Relaxed structures: P4/mbm Hf3Si2(110) on Pnma Ca2Si(001)

2 cells of Hf3Si2(110) on 2 of Ca2Si(001), with [001] along [100]; the film is strained by +4.1% and −2.7% in the plane and −0.3% along its normal. The learned potential PET-MAD placed the film on the substrate, for up to three pairs of terminations. DFT then relaxed up to 6 Å on each side of the interface, with the rest of the substrate held and the rest of the film rigid, and the same atoms of each slab alone.

The interface (40 Ca, 36 Hf and 44 Si atoms), relaxed in r2SCAN+rVV10:
120
Lattice="0 7.5898 0 -9.618 0 0 0 0 50.4" pbc="T T F"
Ca -6.012 3.542 7.272
Ca -1.203 3.542 7.272
Si -8.418 1.941 7.902
Si -3.609 1.941 7.902
Ca -8.424 6.577 7.917
Ca -3.615 6.577 7.917
Ca -6.013 1.074 9.391
Ca -1.204 1.074 9.391
Si -6.019 5.679 9.546
Si -1.21 5.679 9.546
Ca -8.417 3.678 10.295
Ca -3.608 3.678 10.295
Ca -8.412 7.482 11.564
Ca -3.603 7.482 11.564
Si -6.011 1.921 12.236
Si -1.202 1.921 12.236
Ca -6.011 4.967 12.496
Ca -1.202 4.967 12.496
Ca -8.416 2.623 13.849
Ca -3.607 2.623 13.849
Si -8.416 5.669 14.109
Si -3.607 5.669 14.109
Ca -6.011 0.145 14.78
Ca -1.202 0.145 14.78
Ca -6.011 3.94 16.065
Ca -1.202 3.94 16.065
Si -8.416 1.874 16.735
Si -3.607 1.874 16.735
Ca -8.416 6.418 16.996
Ca -3.607 6.418 16.996
Ca -6.011 1.172 18.348
Ca -1.202 1.172 18.348
Si -6.011 5.716 18.608
Si -1.202 5.716 18.608
Ca -8.416 3.65 19.279
Ca -3.607 3.65 19.279
Ca -8.416 7.444 20.564
Ca -3.607 7.444 20.564
Si -6.011 1.921 21.234
Si -1.202 1.921 21.234
Ca -6.011 4.967 21.495
Ca -1.202 4.967 21.495
Ca -8.416 2.623 22.847
Ca -3.607 2.623 22.847
Si -8.416 5.669 23.107
Si -3.607 5.669 23.107
Ca -6.016 0.189 23.708
Ca -1.204 0.094 23.854
Ca -1.214 3.843 24.919
Ca -6.021 3.834 24.981
Si -8.408 1.824 25.666
Si -3.65 1.827 25.668
Ca -8.214 6.465 26.101
Ca -3.834 6.471 26.094
Si -1.222 5.563 27.181
Ca -1.218 0.807 27.413
Ca -6.029 1.424 27.483
Ca -8.85 3.643 28.13
Ca -3.237 3.654 28.132
Si -6.033 5.7 28.279
Si -1.257 5.771 29.563
Si -1.257 2.087 29.823
Hf -6.079 0.012 30.347
Hf -6.058 3.841 30.263
Hf -8.419 5.785 30.84
Hf -3.717 5.813 30.831
Hf -8.437 1.918 30.86
Hf -3.699 1.891 30.853
Hf -1.252 0.05 31.633
Hf -1.26 3.941 31.661
Si -6.067 1.969 32.171
Si -6.067 5.719 32.169
Hf -7.742 0.063 33.323
Hf -4.396 0.063 33.324
Si -2.467 1.97 33.318
Si -0.053 1.972 33.32
Hf -7.753 3.866 33.329
Hf -4.382 3.865 33.327
Si -2.468 5.773 33.31
Si -0.051 5.771 33.313
Si -6.069 1.969 34.576
Si -6.069 5.759 34.577
Hf -1.259 0.072 35.038
Hf -1.261 3.871 35.039
Hf -8.473 1.971 35.804
Hf -3.664 1.968 35.805
Hf -8.473 5.766 35.804
Hf -3.664 5.763 35.805
Hf -6.068 0.071 36.556
Hf -6.068 3.866 36.556
Si -1.26 1.969 37.047
Si -1.26 5.764 37.047
Hf -9.205 0.065 38.268
Hf -2.932 0.077 38.267
Si -7.266 1.964 38.269
Si -4.872 1.977 38.266
Hf -9.205 3.86 38.268
Hf -2.932 3.872 38.267
Si -7.266 5.759 38.269
Si -4.872 5.772 38.266
Si -1.261 1.97 39.484
Si -1.261 5.765 39.484
Hf -6.069 0.072 39.992
Hf -6.069 3.867 39.992
Hf -8.466 1.967 40.712
Hf -3.676 1.97 40.713
Hf -8.466 5.762 40.712
Hf -3.676 5.765 40.713
Hf -1.263 0.072 41.543
Hf -1.263 3.866 41.543
Si -6.07 1.967 42.062
Si -6.07 5.762 42.062
Hf -7.809 0.072 43.014
Hf -4.335 0.074 43.016
Hf -7.809 3.867 43.014
Hf -4.335 3.869 43.016
Si -2.462 1.969 43.188
Si -0.061 1.97 43.188
Si -2.462 5.764 43.188
Si -0.061 5.765 43.188

The strained slab of P4/mbm Hf3Si2(110) alone (36 Hf and 24 Si atoms), relaxed in r2SCAN+rVV10:
60
Lattice="0 7.5898 0 -9.618 0 0 0 0 26.88" pbc="T T F"
Si -1.282 1.97 6.696
Si -1.282 5.766 6.696
Hf -6.092 0.073 7.264
Hf -6.092 3.867 7.264
Hf -8.487 1.972 7.806
Hf -3.695 1.968 7.806
Hf -8.487 5.763 7.806
Hf -3.696 5.768 7.806
Hf -1.285 0.073 8.634
Hf -1.279 3.868 8.633
Si -6.091 1.971 9.101
Si -6.091 5.765 9.101
Hf -7.768 0.073 10.293
Hf -4.415 0.073 10.288
Si -2.499 1.97 10.302
Si -0.066 1.971 10.302
Hf -7.767 3.868 10.289
Hf -4.414 3.868 10.293
Si -2.499 5.765 10.302
Si -0.066 5.765 10.302
Si -6.091 1.97 11.528
Si -6.091 5.765 11.528
Hf -1.281 0.073 12.005
Hf -1.284 3.868 12.004
Hf -8.496 1.972 12.774
Hf -3.687 1.969 12.774
Hf -8.496 5.767 12.774
Hf -3.687 5.764 12.774
Hf -6.091 0.073 13.526
Hf -6.091 3.868 13.526
Si -1.282 1.971 14.017
Si -1.282 5.765 14.017
Hf -9.228 0.067 15.237
Hf -2.954 0.079 15.236
Si -7.288 1.966 15.238
Si -4.894 1.979 15.236
Hf -9.228 3.862 15.237
Hf -2.954 3.874 15.236
Si -7.288 5.761 15.238
Si -4.894 5.774 15.236
Si -1.283 1.972 16.453
Si -1.283 5.767 16.453
Hf -6.092 0.073 16.961
Hf -6.092 3.868 16.961
Hf -8.488 1.969 17.682
Hf -3.699 1.972 17.683
Hf -8.488 5.764 17.682
Hf -3.699 5.767 17.683
Hf -1.286 0.073 18.512
Hf -1.286 3.868 18.512
Si -6.093 1.969 19.031
Si -6.093 5.764 19.031
Hf -7.831 0.074 19.984
Hf -4.358 0.075 19.985
Hf -7.831 3.869 19.984
Hf -4.358 3.87 19.985
Si -2.484 1.971 20.157
Si -0.084 1.971 20.157
Si -2.484 5.766 20.157
Si -0.084 5.766 20.157

The interface (40 Ca, 36 Hf and 44 Si atoms), relaxed in r2SCAN+rVV10:
120
Lattice="0 7.5898 0 -9.618 0 0 0 0 50.4" pbc="T T F"
Ca -6.012 3.542 7.03
Ca -1.203 3.542 7.03
Si -8.418 1.941 7.659
Si -3.609 1.941 7.659
Ca -8.424 6.577 7.675
Ca -3.615 6.577 7.675
Ca -6.013 1.074 9.148
Ca -1.204 1.074 9.148
Si -6.019 5.679 9.303
Si -1.21 5.679 9.303
Ca -8.417 3.678 10.052
Ca -3.608 3.678 10.052
Ca -8.412 7.482 11.322
Ca -3.603 7.482 11.322
Si -6.011 1.921 11.994
Si -1.202 1.921 11.994
Ca -6.011 4.967 12.254
Ca -1.202 4.967 12.254
Ca -8.416 2.623 13.607
Ca -3.607 2.623 13.607
Si -8.416 5.669 13.867
Si -3.607 5.669 13.867
Ca -6.011 0.145 14.537
Ca -1.202 0.145 14.537
Ca -6.011 3.94 15.823
Ca -1.202 3.94 15.823
Si -8.416 1.874 16.493
Si -3.607 1.874 16.493
Ca -8.416 6.418 16.753
Ca -3.607 6.418 16.753
Ca -6.011 1.172 18.106
Ca -1.202 1.172 18.106
Si -6.011 5.716 18.366
Si -1.202 5.716 18.366
Ca -8.416 3.65 19.036
Ca -3.607 3.65 19.036
Ca -8.416 7.444 20.322
Ca -3.607 7.444 20.322
Si -6.011 1.921 20.992
Si -1.202 1.921 20.992
Ca -6.011 4.967 21.252
Ca -1.202 4.967 21.252
Ca -8.416 2.623 22.605
Ca -3.607 2.623 22.605
Si -8.416 5.669 22.865
Si -3.607 5.669 22.865
Ca -5.975 0.146 23.506
Ca -1.222 0.148 23.517
Ca -5.891 3.954 24.715
Ca -1.265 3.974 24.751
Si -8.402 1.677 25.273
Si -3.605 1.771 25.366
Ca -8.376 6.484 25.882
Ca -3.588 6.476 26.173
Ca -6.005 1.08 27.108
Ca -1.222 1.123 27.124
Ca -8.36 3.559 27.356
Si -1.022 5.501 27.732
Ca -3.601 3.51 27.823
Si -6.05 5.5 27.939
Hf -8.398 5.675 29.491
Hf -8.586 1.542 29.684
Hf -6.071 3.438 30.01
Hf -1.247 3.736 30.009
Hf -1.336 7.137 30.053
Hf -6.025 7.541 30.091
Hf -3.595 1.673 30.89
Hf -3.757 5.47 30.886
Si -8.467 3.631 31.317
Si -8.483 7.334 31.46
Hf -6.824 1.688 32.547
Hf -0.542 1.697 32.541
Si -4.871 3.552 32.525
Si -2.471 3.592 32.523
Si -2.463 7.349 32.544
Hf -6.777 5.475 32.553
Hf -0.528 5.46 32.568
Si -4.868 7.399 32.559
Si -8.479 3.584 33.772
Si -8.48 7.368 33.821
Hf -3.687 5.472 34.247
Hf -3.653 1.683 34.26
Hf -6.075 3.576 35.022
Hf -1.266 3.579 35.021
Hf -6.075 7.371 35.022
Hf -1.266 7.374 35.021
Hf -8.479 1.679 35.773
Hf -8.479 5.474 35.773
Si -3.67 3.577 36.264
Si -3.67 7.372 36.264
Hf -5.343 1.685 37.484
Hf -1.998 1.673 37.485
Si -7.282 3.586 37.484
Si -0.059 3.572 37.486
Hf -5.343 5.48 37.484
Hf -1.998 5.468 37.485
Si -7.282 7.38 37.484
Si -0.059 7.367 37.486
Si -3.672 3.578 38.693
Si -3.672 7.373 38.693
Hf -8.479 1.681 39.188
Hf -8.479 5.476 39.188
Hf -6.078 3.578 39.929
Hf -1.268 3.574 39.927
Hf -6.078 7.372 39.929
Hf -1.268 7.369 39.927
Hf -3.672 1.679 40.732
Hf -3.672 5.474 40.732
Si -8.483 3.578 41.14
Si -8.483 7.373 41.14
Hf -6.83 1.68 42.396
Hf -0.517 1.679 42.397
Si -4.856 3.578 42.357
Si -2.485 3.576 42.356
Hf -6.83 5.475 42.396
Hf -0.517 5.474 42.397
Si -4.856 7.373 42.357
Si -2.485 7.371 42.356
Si -8.48 3.576 43.493
Si -8.48 7.371 43.493

The strained slab of P4/mbm Hf3Si2(110) alone (36 Hf and 24 Si atoms), relaxed in r2SCAN+rVV10:
60
Lattice="0 7.5898 0 -9.618 0 0 0 0 28" pbc="T T F"
Hf -8.527 1.668 7.021
Hf -8.325 5.463 7.021
Hf -6.007 0.032 7.5
Hf -6.007 3.304 7.5
Hf -1.227 3.828 7.5
Hf -1.227 7.098 7.5
Hf -3.538 1.668 8.397
Hf -3.696 5.463 8.397
Si -8.426 3.566 8.822
Si -8.426 7.36 8.821
Hf -6.781 1.668 10.038
Hf -0.515 1.668 9.969
Si -4.832 3.531 9.997
Si -2.401 3.599 9.997
Hf -6.718 5.463 9.969
Hf -0.452 5.463 10.039
Si -2.401 7.327 9.997
Si -4.832 7.394 9.997
Si -8.426 3.565 11.241
Si -8.426 7.36 11.241
Hf -3.598 1.668 11.707
Hf -3.635 5.463 11.707
Hf -6.021 3.564 12.476
Hf -1.212 3.567 12.475
Hf -6.021 7.359 12.476
Hf -1.212 7.362 12.475
Hf -8.425 1.667 13.227
Hf -8.425 5.462 13.227
Si -3.617 3.565 13.718
Si -3.617 7.36 13.718
Hf -5.289 1.673 14.938
Hf -1.944 1.661 14.939
Si -7.229 3.574 14.938
Si -0.005 3.56 14.94
Hf -5.289 5.468 14.938
Hf -1.944 5.456 14.939
Si -7.229 7.369 14.938
Si -0.005 7.355 14.94
Si -3.618 3.566 16.147
Si -3.618 7.361 16.147
Hf -8.426 1.669 16.642
Hf -8.426 5.464 16.642
Hf -6.024 3.566 17.383
Hf -1.214 3.562 17.381
Hf -6.024 7.361 17.383
Hf -1.214 7.357 17.381
Hf -3.618 1.667 18.186
Hf -3.618 5.462 18.186
Si -8.429 3.566 18.594
Si -8.429 7.361 18.594
Si -4.802 3.566 19.811
Si -2.432 3.565 19.81
Si -4.802 7.361 19.811
Si -2.432 7.359 19.81
Hf -6.777 1.668 19.85
Hf -0.463 1.667 19.851
Hf -6.777 5.463 19.85
Hf -0.463 5.462 19.851
Si -8.427 3.564 20.948
Si -8.427 7.359 20.948

The interface (40 Ca, 36 Hf and 44 Si atoms), relaxed in r2SCAN+rVV10:
120
Lattice="0 7.5898 0 -9.618 0 0 0 0 50.4" pbc="T T F"
Ca -6.012 3.542 7.287
Ca -1.203 3.542 7.287
Si -8.418 1.941 7.916
Si -3.609 1.941 7.916
Ca -8.424 6.577 7.932
Ca -3.615 6.577 7.932
Ca -6.013 1.074 9.405
Ca -1.204 1.074 9.405
Si -6.019 5.679 9.56
Si -1.21 5.679 9.56
Ca -8.417 3.678 10.31
Ca -3.608 3.678 10.31
Ca -8.412 7.482 11.579
Ca -3.603 7.482 11.579
Si -6.011 1.921 12.251
Si -1.202 1.921 12.251
Ca -6.011 4.967 12.511
Ca -1.202 4.967 12.511
Ca -8.416 2.623 13.864
Ca -3.607 2.623 13.864
Si -8.416 5.669 14.124
Si -3.607 5.669 14.124
Ca -6.011 0.145 14.794
Ca -1.202 0.145 14.794
Ca -6.011 3.94 16.08
Ca -1.202 3.94 16.08
Si -8.416 1.874 16.75
Si -3.607 1.874 16.75
Ca -8.416 6.418 17.01
Ca -3.607 6.418 17.01
Ca -6.011 1.172 18.363
Ca -1.202 1.172 18.363
Si -6.011 5.716 18.623
Si -1.202 5.716 18.623
Ca -8.416 3.65 19.294
Ca -3.607 3.65 19.294
Ca -8.416 7.444 20.579
Ca -3.607 7.444 20.579
Si -6.011 1.921 21.249
Si -1.202 1.921 21.249
Ca -6.011 4.967 21.509
Ca -1.202 4.967 21.509
Ca -8.416 2.623 22.862
Ca -3.607 2.623 22.862
Si -8.416 5.669 23.122
Si -3.607 5.669 23.122
Ca -6.062 0.164 23.775
Ca -1.151 0.164 23.774
Ca -5.866 3.945 25
Ca -1.346 3.942 24.997
Si -8.418 1.605 25.451
Si -3.608 1.856 25.733
Ca -8.416 6.507 26.178
Ca -3.605 6.481 26.187
Ca -8.416 3.545 27.384
Ca -5.988 1.115 27.529
Ca -1.228 1.117 27.527
Si -6.166 5.522 28.176
Si -1.046 5.522 28.179
Ca -3.61 3.531 28.346
Si -8.419 5.543 29.231
Si -8.419 1.538 29.266
Si -4.805 1.632 30.363
Si -2.416 1.631 30.363
Hf -6.745 3.518 30.37
Hf -0.477 3.517 30.37
Si -4.792 5.453 30.372
Si -2.429 5.452 30.374
Hf -6.766 7.335 30.47
Hf -0.455 7.334 30.469
Si -8.42 1.665 31.623
Si -8.42 5.405 31.629
Hf -3.611 3.518 32.025
Hf -3.611 7.346 32.034
Hf -6 1.665 32.833
Hf -1.222 1.662 32.833
Hf -6.012 5.425 32.805
Hf -1.21 5.422 32.806
Hf -8.42 7.326 33.549
Hf -8.42 3.543 33.574
Si -3.611 1.643 34.055
Si -3.611 5.439 34.062
Si -7.223 1.65 35.272
Si 0.001 1.637 35.274
Hf -5.283 3.545 35.272
Hf -1.938 3.533 35.273
Si -7.223 5.445 35.272
Si 0.001 5.432 35.274
Hf -5.283 7.34 35.272
Hf -1.938 7.328 35.273
Si -3.612 1.641 36.494
Si -3.612 5.436 36.494
Hf -8.419 3.538 36.986
Hf -8.419 7.333 36.986
Hf -6.016 1.643 37.736
Hf -1.206 1.64 37.736
Hf -6.016 5.438 37.736
Hf -1.206 5.435 37.736
Hf -3.611 3.54 38.482
Hf -3.611 7.335 38.482
Si -8.42 1.641 38.956
Si -8.42 5.436 38.956
Si -4.818 1.644 40.195
Si -2.402 1.642 40.194
Hf -6.74 3.539 40.196
Hf -0.481 3.539 40.195
Si -4.818 5.439 40.195
Si -2.402 5.437 40.194
Hf -6.74 7.334 40.196
Hf -0.481 7.334 40.195
Si -8.42 1.641 41.361
Si -8.42 5.436 41.361
Hf -3.61 3.539 41.785
Hf -3.61 7.334 41.785
Hf -5.992 1.641 42.671
Hf -1.23 1.642 42.672
Hf -5.992 5.436 42.671
Hf -1.23 5.436 42.672
Hf -8.427 3.54 43.163
Hf -8.427 7.335 43.163

The strained slab of P4/mbm Hf3Si2(110) alone (36 Hf and 24 Si atoms), relaxed in r2SCAN+rVV10:
60
Lattice="0 7.5898 0 -9.618 0 0 0 0 28" pbc="T T F"
Si -8.419 1.651 7.039
Si -8.419 5.446 7.039
Hf -6.756 3.549 8.108
Hf -0.465 3.549 8.107
Hf -6.756 7.344 8.108
Hf -0.465 7.343 8.107
Si -4.802 1.651 8.154
Si -2.419 1.651 8.154
Si -4.802 5.446 8.154
Si -2.419 5.446 8.154
Si -8.419 1.651 9.396
Si -8.419 5.446 9.395
Hf -3.61 3.549 9.794
Hf -3.61 7.343 9.794
Hf -6.009 1.653 10.613
Hf -1.212 1.65 10.614
Hf -6.009 5.448 10.613
Hf -1.212 5.445 10.614
Hf -8.419 3.549 11.339
Hf -8.419 7.344 11.339
Si -3.61 1.651 11.85
Si -3.61 5.446 11.85
Si -9.616 1.646 13.061
Si -7.222 1.659 13.059
Hf -1.937 3.542 13.06
Hf -5.282 3.554 13.059
Si -9.616 5.441 13.061
Si -7.222 5.454 13.059
Hf -5.282 7.349 13.059
Hf -1.937 7.337 13.06
Si -3.611 1.651 14.281
Si -3.611 5.446 14.281
Hf -8.418 3.548 14.773
Hf -8.418 7.343 14.773
Hf -1.205 1.65 15.523
Hf -6.014 1.653 15.523
Hf -6.014 5.448 15.523
Hf -1.205 5.445 15.523
Hf -3.61 3.549 16.269
Hf -3.61 7.344 16.269
Si -8.419 1.651 16.743
Si -8.419 5.446 16.743
Si -4.817 1.653 17.982
Si -2.401 1.652 17.981
Hf -6.739 3.549 17.983
Hf -0.48 3.549 17.982
Si -4.817 5.448 17.982
Si -2.401 5.447 17.981
Hf -6.739 7.344 17.983
Hf -0.48 7.344 17.982
Si -8.419 1.651 19.148
Si -8.419 5.446 19.148
Hf -3.609 3.548 19.572
Hf -3.609 7.343 19.572
Hf -5.991 1.651 20.458
Hf -1.229 1.651 20.459
Hf -5.991 5.445 20.458
Hf -1.229 5.446 20.459
Hf -8.426 3.55 20.95
Hf -8.426 7.344 20.95
